Relaxed structures from a DFT study of a Si vacancy near the interface of SiO2 on Si(111)

They can include metastable forms and reference structures, such as a clean host or a free molecule. Learned potentials proposed many of the starting structures, and made any amorphous part.

A periodic cell (H6O85Si181, charge +2), relaxed in r2SCAN:
272
Lattice="11.5491 0 0 0 13.3358 0 -0.2515 0.7446 30.4363" pbc="T T T"
Si 9.538 3.609 0.48
Si 7.615 0.188 0.607
Si 11.427 0.254 0.681
Si 3.775 0.366 0.743
Si 1.956 3.414 0.676
Si 0.033 6.872 0.693
Si 3.744 6.919 0.707
Si 9.58 10.224 0.659
Si 1.843 10.252 0.71
Si 5.596 10.304 0.689
Si 5.666 3.582 0.778
Si 7.622 6.824 0.822
Si 7.654 2.453 1.359
Si 11.457 2.494 1.404
Si 7.59 9.139 1.358
Si 1.851 12.502 1.43
Si 1.905 5.686 1.464
Si 9.625 5.777 1.463
Si 3.747 9.133 1.532
Si 11.496 9.108 1.489
Si 9.538 12.444 1.47
Si 5.682 12.509 1.485
Si 5.661 5.8 1.56
Si 3.826 2.483 1.724
Si 7.625 2.458 3.754
Si 11.447 2.481 3.786
Si 1.847 5.754 3.828
Si 9.566 5.779 3.818
Si 7.59 9.127 3.757
Si 11.454 9.119 3.839
Si 1.825 12.482 3.801
Si 5.668 12.48 3.837
Si 9.521 12.458 3.82
Si 5.658 5.801 3.893
Si 3.748 9.128 3.873
Si 3.761 2.472 4.013
Si 9.539 1.356 4.6
Si 7.625 4.68 4.595
Si 11.474 4.677 4.647
Si 1.83 7.992 4.63
Si 9.518 8.016 4.606
Si 7.6 11.34 4.601
Si 3.744 11.369 4.635
Si 11.46 11.359 4.616
Si 1.801 1.352 4.657
Si 5.727 1.354 4.656
Si 3.757 4.705 4.725
Si 5.689 8.031 4.656
Si 1.791 1.354 7.017
Si 5.686 1.35 7
Si 9.516 1.357 6.963
Si 7.601 4.691 6.958
Si 11.447 4.689 6.996
Si 1.813 8.007 6.986
Si 5.666 8.019 7.019
Si 9.51 8.015 6.979
Si 7.591 11.336 6.958
Si 3.733 11.364 6.993
Si 11.437 11.366 6.976
Si 3.73 4.699 7.051
Si 7.609 0.221 7.759
Si 11.423 0.247 7.815
Si 3.744 0.256 7.793
Si 1.809 3.58 7.822
Si 5.684 3.585 7.766
Si 9.522 3.581 7.766
Si 3.731 6.916 7.834
Si 7.598 6.905 7.809
Si 11.444 6.912 7.798
Si 1.807 10.239 7.769
Si 9.523 10.243 7.774
Si 5.669 10.252 7.784
Si 5.664 3.587 10.104
Si 9.498 3.589 10.115
Si 1.785 10.238 10.123
Si 5.657 10.247 10.136
Si 9.512 10.25 10.137
Si 7.578 13.554 10.102
Si 3.724 0.26 10.16
Si 11.399 0.262 10.18
Si 1.783 3.592 10.175
Si 3.698 6.894 10.195
Si 7.585 6.905 10.181
Si 11.438 6.912 10.164
Si 7.583 2.444 10.857
Si 3.744 2.511 10.921
Si 3.724 9.14 10.903
Si 7.595 9.15 10.939
Si 1.79 12.461 10.915
Si 5.661 12.47 10.937
Si 11.403 2.504 10.973
Si 5.644 5.788 10.951
Si 9.534 5.797 10.96
Si 11.425 9.134 10.973
Si 9.481 12.465 10.964
Si 1.773 5.784 11.058
Si 7.57 2.437 13.182
Si 3.708 9.137 13.236
Si 3.734 2.544 13.269
Si 11.364 2.541 13.337
Si 5.611 5.771 13.309
Si 9.536 5.775 13.32
Si 7.588 9.15 13.297
Si 1.761 12.46 13.262
Si 5.645 12.472 13.297
Si 9.433 12.471 13.33
Si 11.403 9.135 13.35
Si 1.705 5.761 13.473
Si 1.796 1.396 13.886
Si 7.588 4.646 13.949
Si 5.642 1.389 14.03
Si 5.646 8.026 13.972
Si 3.708 11.354 14.029
Si 9.464 1.372 14.096
Si 1.819 8.035 14.102
Si 9.476 7.992 14.131
Si 11.364 11.383 14.101
Si 7.537 11.346 14.2
Si 3.693 4.73 14.252
Si 11.316 4.663 14.46
Si 1.824 1.414 16.169
Si 7.844 4.315 16.22
Si 5.762 7.955 16.28
Si 5.583 1.397 16.371
Si 9.332 1.7 16.435
Si 1.909 8.141 16.443
Si 3.729 11.342 16.364
Si 9.481 7.952 16.505
Si 11.272 11.482 16.458
Si 7.53 11.379 16.613
Si 3.762 4.771 16.687
Si 3.686 13.581 17.047
Si -0.115 0.494 17.086
Si 5.815 3.607 17.15
Si 11.403 4.804 17.142
Si 7.58 6.587 17.081
Si 1.725 10.408 17.123
Si 7.51 13.713 17.19
Si 1.823 3.47 17.34
Si -0.006 7.139 17.28
Si 5.59 10.133 17.264
Si 9.448 10.167 17.316
Si 3.878 7.1 17.374
O 10.435 4.456 18.5
H 3.675 13.598 18.527
O 0.437 0.528 18.646
O 6.982 6.39 18.619
O 6.196 3.791 18.746
O 7.362 0.547 18.819
O 1.673 10.492 18.751
O 1.752 2.897 18.892
O 9.531 9.848 18.94
O 5.306 9.874 18.88
O 4.134 7.503 18.975
Si 1.227 1.552 19.633
Si 6.76 5.075 19.573
Si 0.236 7.153 19.595
H 1.304 6.159 19.873
Si 4.571 8.805 19.886
Si 9.868 4.992 19.98
O 8.08 11.677 19.983
O 8.263 4.762 20.102
O 10.34 6.554 20.122
Si 8.028 13.276 20.149
Si 1.689 9.827 20.216
O 9.501 0.559 20.341
O 0.647 8.578 20.274
O 2.492 0.856 20.355
Si 8.955 10.376 20.363
O 3.21 9.389 20.535
O 5.582 5.333 20.656
O 0.16 1.894 20.78
O 5.566 8.537 21.148
O 8.026 9.303 21.128
O 10.469 4.248 21.273
O 10.162 10.741 21.343
O 1.228 10.968 21.254
O 7.179 13.62 21.443
Si 10.564 0.991 21.476
O 4.772 1.292 21.548
Si 3.176 1.328 21.74
O 2.727 2.844 22.116
Si 6.719 9.229 22.082
Si -0.106 11.4 22.051
O 11.226 12.998 22.103
Si 5.328 5.52 22.245
Si 6.053 0.843 22.413
O 1.483 6.806 22.53
O 9.936 2.001 22.579
O 6.286 10.705 22.59
Si 10.518 3.525 22.719
O 6.75 6.139 22.691
O 4.041 6.436 22.667
H 0.713 7.229 22.917
O 2.683 13.683 22.935
O 5.215 4.122 23.043
O 6.699 2.034 23.272
O 0.464 3.456 23.27
O 5.597 13.046 23.447
Si 2.038 3.358 23.498
Si 2.656 6.319 23.541
O 7.043 8.483 23.503
O 0.015 10.826 23.542
O 9.725 4.353 23.847
Si 6.043 11.585 23.922
O 2.573 4.777 23.985
Si 7.021 6.961 24.045
Si 6.097 3.272 24.092
Si 2.291 0.691 24.477
O 2.381 2.29 24.667
O 8.406 6.442 24.718
O 0.763 13.608 24.74
O 7.325 4.059 24.764
O 4.833 11.043 24.839
O 2.31 10.881 24.945
O 7.363 11.692 24.869
H 9.869 13.045 24.855
Si 8.711 4.854 24.976
O 2.442 7.111 24.959
Si 0.735 10.556 24.951
O 5.771 6.62 25.051
O 5.123 2.791 25.294
O 0.625 8.983 25.253
O 3.31 13.242 25.458
Si 3.55 11.647 25.616
Si 11.102 13.019 25.637
Si 1.529 7.9 26.038
O 0.013 11.505 26.045
O 9.236 4.629 26.498
Si 7.568 11.956 26.451
Si 5.732 6.215 26.626
O 7.566 13.531 26.807
Si 5.102 3.186 26.86
O 0.404 7.102 26.929
O 8.97 11.281 26.905
O 5.797 4.646 26.987
O 10.9 13.907 26.966
O 2.525 8.569 27.133
O 7.051 6.945 27.168
O 3.764 11.381 27.203
O 4.379 6.734 27.313
O 6.393 11.266 27.297
O 3.625 3.235 27.504
O 5.901 2.069 27.704
O 8.455 2.457 27.737
O 10.95 3.105 27.806
Si 9.451 3.709 27.812
O 10.665 9.341 27.774
Si 7.321 1.345 27.91
O 1.556 1.691 27.914
Si -0.046 1.601 28.03
O 9.507 7.012 28.048
Si 10.948 7.75 28.027
Si 3.79 8.058 27.998
O 4.951 9.177 28.017
Si 5.043 10.79 27.998
Si 9.336 10.229 28.067
O 8.094 9.191 28.213
Si 8.005 7.578 28.261
Si 2.694 2.578 28.633
O 9.235 4.44 29.264
O 7.367 0.732 29.412
O 11.07 1.035 29.486
O 2.007 3.77 29.53
O 0.032 7.578 29.507
O 3.36 7.707 29.512
O 9.484 11.043 29.46
O 5.068 11.297 29.528
O 3.527 1.547 29.588
H 5.241 4.345 29.735
O 7.329 7.186 29.666
H 1.609 10.947 29.656

A periodic cell (H6O85Si181), relaxed in r2SCAN:
272
Lattice="11.5491 0 0 0 13.3358 0 -0.2515 0.7446 30.4363" pbc="T T T"
Si 7.61 0.205 0.642
Si 9.55 3.629 0.562
Si 9.589 10.274 0.64
Si 11.445 0.296 0.676
Si 1.963 3.466 0.728
Si 0.028 6.912 0.747
Si 1.857 10.285 0.711
Si 5.596 10.348 0.66
Si 3.784 0.404 0.767
Si 5.68 3.613 0.812
Si 3.762 6.94 0.759
Si 7.611 6.861 0.841
Si 7.587 9.183 1.315
Si 7.65 2.47 1.386
Si 11.469 2.517 1.434
Si 1.854 12.532 1.422
Si 1.897 5.728 1.492
Si 9.606 5.815 1.484
Si 3.756 9.166 1.519
Si 11.489 9.156 1.476
Si 5.671 12.532 1.495
Si 9.548 12.483 1.46
Si 5.665 5.823 1.597
Si 3.825 2.513 1.742
Si 7.621 9.178 3.725
Si 7.653 2.485 3.782
Si 11.482 2.507 3.813
Si 9.589 5.817 3.841
Si 11.48 9.163 3.828
Si 1.856 12.513 3.801
Si 9.556 12.496 3.819
Si 1.88 5.787 3.856
Si 5.696 5.832 3.926
Si 3.783 9.168 3.864
Si 5.696 12.512 3.851
Si 3.8 2.502 4.034
Si 9.564 1.384 4.607
Si 7.651 4.706 4.615
Si 11.494 4.707 4.649
Si 1.851 8.035 4.603
Si 5.726 8.076 4.626
Si 9.535 8.063 4.58
Si 3.767 11.399 4.631
Si 7.628 11.379 4.591
Si 11.484 11.392 4.606
Si 1.834 1.376 4.655
Si 5.75 1.38 4.671
Si 3.786 4.731 4.734
Si 1.847 1.376 7.014
Si 5.741 1.38 7.017
Si 9.567 1.388 6.974
Si -0.053 4.715 6.998
Si 7.657 4.718 6.981
Si 1.859 8.05 6.956
Si 5.737 8.073 6.984
Si 9.551 8.067 6.954
Si 3.783 11.396 6.993
Si 7.643 11.383 6.958
Si 11.485 11.396 6.969
Si 3.795 4.728 7.061
Si 11.476 6.952 7.741
Si 3.792 0.281 7.791
Si 7.657 0.259 7.775
Si 11.47 0.269 7.798
Si 1.861 3.602 7.796
Si 5.738 3.607 7.788
Si 9.572 3.605 7.779
Si 7.649 6.944 7.783
Si 3.794 6.972 7.752
Si 1.85 10.272 7.752
Si 5.718 10.292 7.773
Si 9.563 10.286 7.769
Si 7.653 0.267 10.129
Si 1.873 3.612 10.144
Si 5.75 3.61 10.138
Si 9.582 3.609 10.136
Si -0.064 6.953 10.096
Si 3.8 6.969 10.088
Si 1.849 10.267 10.11
Si 5.729 10.291 10.133
Si 9.571 10.299 10.143
Si -0.078 0.276 10.162
Si 3.798 0.284 10.159
Si 7.661 6.946 10.156
Si -0.052 2.503 10.94
Si 3.811 2.525 10.924
Si 7.673 2.478 10.923
Si 5.702 5.842 10.886
Si 9.597 5.827 10.937
Si 1.875 5.858 10.857
Si -0.073 9.157 10.928
Si 3.787 9.182 10.877
Si 7.656 9.183 10.931
Si 1.855 12.488 10.898
Si 5.73 12.505 10.942
Si 9.546 12.513 10.99
Si 5.709 5.839 13.231
Si 1.899 5.866 13.196
Si 3.787 9.178 13.217
Si -0.022 2.519 13.3
Si 7.703 2.495 13.278
Si 3.841 2.574 13.278
Si 9.631 5.811 13.303
Si -0.083 9.143 13.298
Si 7.668 9.191 13.296
Si 1.858 12.464 13.255
Si 5.74 12.516 13.31
Si 9.529 12.548 13.376
Si 1.931 1.392 13.962
Si 5.748 1.429 14.049
Si 7.648 4.736 13.953
Si 1.883 8.066 14.044
Si 5.717 8.072 13.96
Si -0.103 11.378 14.046
Si 3.8 11.384 14.022
Si 0.059 4.733 14.113
Si 3.775 4.804 14.124
Si 9.541 8.012 14.125
Si 9.634 1.45 14.21
Si 7.622 11.385 14.21
Si 1.97 0.998 16.218
Si 7.544 4.586 16.233
Si 5.715 8.048 16.276
Si 5.751 1.462 16.391
Si 0.731 4.787 16.398
Si 1.889 8.101 16.406
Si 11.346 11.24 16.381
Si 3.748 11.35 16.361
Si 3.394 4.818 16.503
Si 9.488 7.845 16.501
Si 9.766 1.53 16.623
Si 7.589 11.393 16.634
Si 5.562 3.71 17.102
Si 7.447 6.708 17.13
Si 1.782 10.308 17.106
Si 3.935 13.554 17.144
Si 7.694 0.421 17.23
Si 0.028 6.923 17.203
Si 0.053 13.422 17.156
Si 3.837 7.093 17.287
Si 9.466 10.062 17.289
Si 5.589 10.18 17.299
Si 11.001 3.324 17.769
O 0.719 2.656 18.609
H 3.91 13.463 18.62
O 5.926 3.957 18.701
O 6.904 6.497 18.701
O 1.643 10.368 18.734
O 7.413 0.543 18.849
O 0.419 13.422 18.792
O 10.079 4.063 18.893
O 4.092 7.465 18.908
O 9.539 9.831 18.933
O 5.239 9.864 18.904
Si 0.953 1.397 19.594
Si 6.546 5.17 19.59
Si 0.155 6.889 19.56
Si 4.504 8.742 19.859
H 1.184 5.902 19.967
O 8.025 11.62 20.013
O 2.48 1.242 20.103
O 10.239 6.369 20.141
O 0.582 8.363 20.15
Si 9.587 4.868 20.216
Si 1.595 9.639 20.167
Si 7.975 13.217 20.194
O 7.97 4.791 20.278
Si 8.883 10.289 20.337
O 3.12 9.252 20.531
O 9.436 13.81 20.493
O 5.356 5.402 20.676
O 0.115 1.656 20.937
O 7.917 9.191 21.011
O 5.472 8.482 21.154
O 1.083 10.748 21.226
O 10.028 10.563 21.418
O 7.059 13.588 21.43
O 4.689 1.338 21.472
Si 3.092 1.499 21.582
O 10.109 4.168 21.563
Si 10.497 0.814 21.652
Si 6.667 9.156 22.04
O 2.713 2.999 22.066
Si 11.341 11.191 22.08
O 11.121 12.781 22.206
Si 5.212 5.518 22.278
Si 5.915 0.813 22.375
O 1.41 6.862 22.623
O 6.303 10.647 22.566
O 6.668 6.088 22.682
O 2.521 13.789 22.702
O 9.919 1.819 22.788
O 3.958 6.442 22.769
Si 10.422 3.372 22.922
H 0.637 7.278 23.012
O 5.123 4.103 23.057
O 0.432 3.382 23.231
O 6.539 1.964 23.305
O 5.435 12.959 23.333
Si 2.002 3.376 23.481
O 7.055 8.421 23.455
Si 2.572 6.337 23.628
O -0.041 10.625 23.566
Si 5.996 11.552 23.869
Si 7.004 6.905 24.02
Si 5.998 3.246 24.106
O 2.448 4.792 24.052
O 9.772 4.117 24.183
Si 2.243 0.669 24.301
O 2.394 2.252 24.578
O 0.73 13.591 24.638
O 7.265 4.007 24.731
O 8.39 6.349 24.67
O 4.805 10.957 24.781
O 7.295 11.772 24.829
O 2.276 10.786 24.919
H 9.847 13.054 24.887
Si 0.695 10.492 24.982
Si 8.633 4.782 25.08
O 5.769 6.612 25.052
O 2.396 7.105 25.056
O 3.279 13.169 25.216
O 5.05 2.83 25.345
O 0.558 8.945 25.369
Si 3.52 11.598 25.528
Si 11.111 13.039 25.617
O 0.017 11.524 26.026
Si 1.477 7.873 26.143
Si 7.528 11.973 26.425
O 9.03 4.658 26.642
Si 5.732 6.26 26.639
O 7.538 13.538 26.826
Si 5.103 3.24 26.908
O 8.923 11.265 26.859
O 10.973 13.951 26.933
O 5.826 4.691 27.003
O 0.352 7.064 27.01
O 3.74 11.437 27.13
O 7.035 7.036 27.152
O 2.468 8.56 27.224
O 6.348 11.266 27.244
O 4.371 6.775 27.306
O 3.644 3.324 27.57
O 5.919 2.111 27.714
O 8.487 2.401 27.837
O 10.925 3.155 27.76
O 10.623 9.349 27.781
O 1.57 1.789 27.901
Si 9.412 3.708 27.897
Si 7.305 1.334 27.957
Si -0.029 1.666 28.017
Si 3.774 8.071 28.044
O 4.892 9.229 28.015
Si 4.995 10.84 27.974
O 9.46 7.036 28.113
Si 10.903 7.764 28.09
Si 9.307 10.262 28.07
Si 7.963 7.62 28.301
O 8.064 9.233 28.264
Si 2.695 2.647 28.679
O 9.241 4.436 29.337
O 9.482 11.119 29.427
O 7.303 14.039 29.442
O 11.089 1.101 29.469
O 5.032 11.371 29.492
O 3.519 1.589 29.602
O 1.994 3.828 29.566
O 0.011 7.62 29.551
O 3.404 7.684 29.553
O 7.257 7.207 29.678
H 1.628 10.981 29.654
H 5.264 4.389 29.767

A periodic cell (H6O85Si181), relaxed in r2SCAN:
272
Lattice="11.5491 0 0 0 13.3358 0 -0.2515 0.7446 30.4363" pbc="T T T"
Si 9.535 3.618 0.608
Si 7.593 0.18 0.658
Si 11.431 0.285 0.697
Si 1.944 3.449 0.735
Si 0.019 6.895 0.711
Si 3.744 6.926 0.716
Si 1.842 10.271 0.705
Si 5.598 10.329 0.683
Si 9.581 10.258 0.655
Si 3.764 0.383 0.768
Si 5.665 3.588 0.805
Si 7.608 6.846 0.822
Si 7.583 9.16 1.331
Si 7.631 2.446 1.396
Si 1.837 12.513 1.43
Si 11.455 2.502 1.458
Si 1.884 5.716 1.47
Si 9.599 5.809 1.486
Si 3.742 9.146 1.504
Si 11.482 9.129 1.473
Si 5.651 12.514 1.509
Si 9.534 12.465 1.472
Si 5.649 5.81 1.558
Si 3.808 2.493 1.741
Si 7.606 9.147 3.74
Si 7.631 2.457 3.786
Si 11.464 2.484 3.829
Si 1.861 5.767 3.837
Si 9.574 5.797 3.838
Si 11.467 9.13 3.829
Si 1.836 12.488 3.807
Si 9.537 12.468 3.827
Si 5.673 5.811 3.894
Si 3.762 9.142 3.852
Si 5.674 12.487 3.861
Si 3.78 2.478 4.032
Si 9.542 1.357 4.609
Si 7.626 4.686 4.591
Si 11.478 4.689 4.645
Si 1.84 8.006 4.606
Si 5.698 8.047 4.621
Si 9.523 8.033 4.588
Si 3.745 11.37 4.632
Si 7.606 11.35 4.596
Si 11.466 11.36 4.605
Si 1.817 1.352 4.661
Si 5.727 1.356 4.675
Si 3.765 4.712 4.717
Si 1.823 1.348 7.018
Si 5.715 1.35 7.017
Si 9.541 1.355 6.971
Si 3.767 4.702 7.047
Si 7.625 4.692 6.954
Si 11.475 4.692 6.993
Si 1.848 8.015 6.965
Si 5.697 8.038 6.981
Si 9.533 8.024 6.959
Si 7.617 11.345 6.961
Si 3.756 11.364 6.994
Si 11.463 11.357 6.966
Si 9.54 3.58 7.748
Si 7.629 0.225 7.769
Si 11.445 0.233 7.788
Si 3.767 0.25 7.79
Si 1.835 3.578 7.794
Si 5.71 3.584 7.766
Si 3.77 6.926 7.791
Si 7.61 6.913 7.763
Si 11.469 6.922 7.756
Si 1.827 10.235 7.756
Si 9.541 10.239 7.756
Si 5.688 10.255 7.772
Si 1.835 3.578 10.143
Si 5.718 3.577 10.11
Si 9.541 3.583 10.097
Si -0.064 6.923 10.116
Si 3.773 6.908 10.147
Si 7.609 6.915 10.13
Si 1.823 10.23 10.113
Si 9.546 10.238 10.12
Si 5.692 10.252 10.132
Si 7.626 13.559 10.118
Si 11.441 13.567 10.147
Si 3.768 0.251 10.157
Si 7.633 2.448 10.883
Si 3.784 2.501 10.899
Si 11.444 2.468 10.902
Si 1.845 5.796 10.94
Si 5.692 5.78 10.935
Si 9.554 5.817 10.861
Si 3.755 9.137 10.895
Si 7.62 9.143 10.917
Si 1.828 12.448 10.893
Si 9.519 12.441 10.943
Si 5.699 12.469 10.933
Si 11.454 9.126 10.951
Si 7.671 2.437 13.226
Si 3.796 2.526 13.249
Si 11.422 2.463 13.248
Si 9.571 5.826 13.199
Si 3.752 9.139 13.24
Si 1.817 12.441 13.24
Si 1.854 5.792 13.316
Si 5.698 5.762 13.306
Si -0.103 9.127 13.334
Si 7.623 9.153 13.282
Si 5.702 12.476 13.297
Si 9.493 12.457 13.305
Si 1.856 1.37 13.862
Si 5.709 1.397 14.009
Si 7.692 4.665 13.961
Si 5.686 8.017 13.959
Si 3.76 11.355 14.027
Si 9.544 1.32 14.126
Si -0.103 4.69 14.054
Si 1.851 8.019 14.079
Si 9.503 8.002 14.12
Si 11.416 11.365 14.077
Si 3.76 4.714 14.201
Si 7.584 11.338 14.185
Si 1.853 1.346 16.15
Si 5.721 1.391 16.348
Si 8.003 4.667 16.263
Si 5.677 8.003 16.276
Si 11.218 4.766 16.408
Si 1.89 8.053 16.444
Si 3.745 11.366 16.374
Si 11.362 11.4 16.439
Si 9.512 1.492 16.461
Si 9.462 8 16.521
Si 3.77 4.698 16.641
Si 7.527 11.317 16.609
O 9.6 4.538 16.833
Si 3.77 13.624 17.038
Si -0.063 13.677 17.043
Si 1.64 3.472 17.141
Si 5.977 3.621 17.098
Si 7.481 6.78 17.131
Si 1.767 10.318 17.095
Si 7.622 13.618 17.114
Si -0.069 6.981 17.184
Si 3.848 7.019 17.332
Si 5.557 10.133 17.265
Si 9.486 10.196 17.299
H 3.743 13.639 18.521
O 0.403 0.511 18.649
O 1.422 3.049 18.748
O 6.216 3.843 18.748
O 6.981 6.468 18.733
O 1.705 10.39 18.74
O 7.406 0.489 18.754
O 5.267 9.839 18.894
O 4.135 7.43 18.951
O 9.566 9.933 18.955
Si 1.079 1.677 19.536
Si 0.199 6.974 19.506
Si 6.577 5.157 19.593
Si 4.56 8.731 19.862
H 1.117 5.912 19.97
O 7.971 11.65 20.094
Si 7.982 13.261 20.124
O 10.222 6.504 20.17
O 0.647 8.399 20.162
Si 1.675 9.679 20.169
O 2.404 1.109 20.274
O 8.014 4.829 20.402
Si 8.932 10.386 20.366
O 9.474 13.813 20.378
O 3.184 9.246 20.556
O 0.01 2.017 20.714
O 5.382 5.338 20.67
Si 9.455 5.286 20.775
O 5.574 8.475 21.136
O 8.052 9.228 21.086
O 1.171 10.773 21.242
Si 10.567 0.962 21.439
O 10.097 10.772 21.401
O 7.123 13.762 21.365
O 4.701 1.365 21.494
Si 3.106 1.463 21.671
O 10.165 4.429 21.854
Si 6.747 9.155 22.048
Si -0.102 11.381 22.016
O 11.365 12.999 21.973
O 2.716 2.979 22.121
Si 5.227 5.501 22.275
Si 5.961 0.848 22.35
O 9.924 1.876 22.641
O 1.39 6.842 22.594
O 6.339 10.616 22.606
O 6.704 6.058 22.656
O 3.983 6.448 22.735
O 2.611 13.79 22.849
H 0.825 7.553 22.904
Si 10.46 3.341 23.066
O 5.12 4.11 23.087
O 6.549 1.978 23.334
O 0.462 3.329 23.325
O 5.513 12.955 23.27
O 7.131 8.377 23.446
Si 2.045 3.387 23.539
O 0.008 10.903 23.545
Si 2.586 6.374 23.591
Si 6.036 11.566 23.874
O 2.448 4.839 24.042
Si 7.046 6.868 24.01
Si 5.988 3.241 24.138
Si 2.303 0.722 24.425
O 9.78 3.959 24.365
O 8.442 6.288 24.632
O 2.453 2.312 24.669
O 0.775 13.667 24.728
O 7.252 4.012 24.755
O 4.834 11.02 24.799
O 7.329 11.793 24.837
O 2.307 10.897 24.923
H 9.889 13.103 24.854
O 5.803 6.577 25.024
O 2.416 7.193 24.985
Si 0.725 10.613 24.952
Si 8.623 4.742 25.155
O 0.592 9.04 25.253
O 3.347 13.243 25.347
O 5.049 2.829 25.377
Si 3.563 11.653 25.576
Si 11.118 13.087 25.645
Si 1.487 7.965 26.069
O 0.031 11.573 26.051
Si 7.541 11.999 26.436
Si 5.728 6.27 26.626
O 8.966 4.672 26.721
O 7.52 13.565 26.829
Si 5.093 3.25 26.94
O 0.359 7.152 26.927
O 8.945 11.314 26.873
O 5.805 4.708 27.017
O 10.911 13.988 26.956
O 7.03 7.056 27.125
O 4.353 6.807 27.242
O 2.483 8.623 27.164
O 6.368 11.269 27.244
O 3.764 11.43 27.166
O 3.629 3.322 27.587
O 5.92 2.135 27.75
O 10.909 3.182 27.79
O 10.638 9.387 27.764
O 1.545 1.793 27.883
O 8.487 2.393 27.902
Si 7.294 1.335 27.989
Si -0.053 1.686 28.039
Si 9.392 3.714 27.96
O 9.472 7.064 28.037
Si 10.913 7.798 28.046
Si 3.764 8.094 28.008
O 4.913 9.223 28.016
Si 5.028 10.833 27.995
Si 9.316 10.287 28.069
O 8.075 9.249 28.227
Si 7.976 7.637 28.268
Si 2.672 2.632 28.684
O 9.227 4.456 29.383
O 9.476 11.116 29.441
O 11.084 1.112 29.487
O 0.004 7.611 29.509
O 3.367 7.685 29.504
O 5.073 11.356 29.509
O 7.277 14.006 29.455
O 3.488 1.561 29.597
O 1.964 3.805 29.57
O 7.291 7.213 29.649
H 1.606 10.974 29.648
H 5.253 4.343 29.759
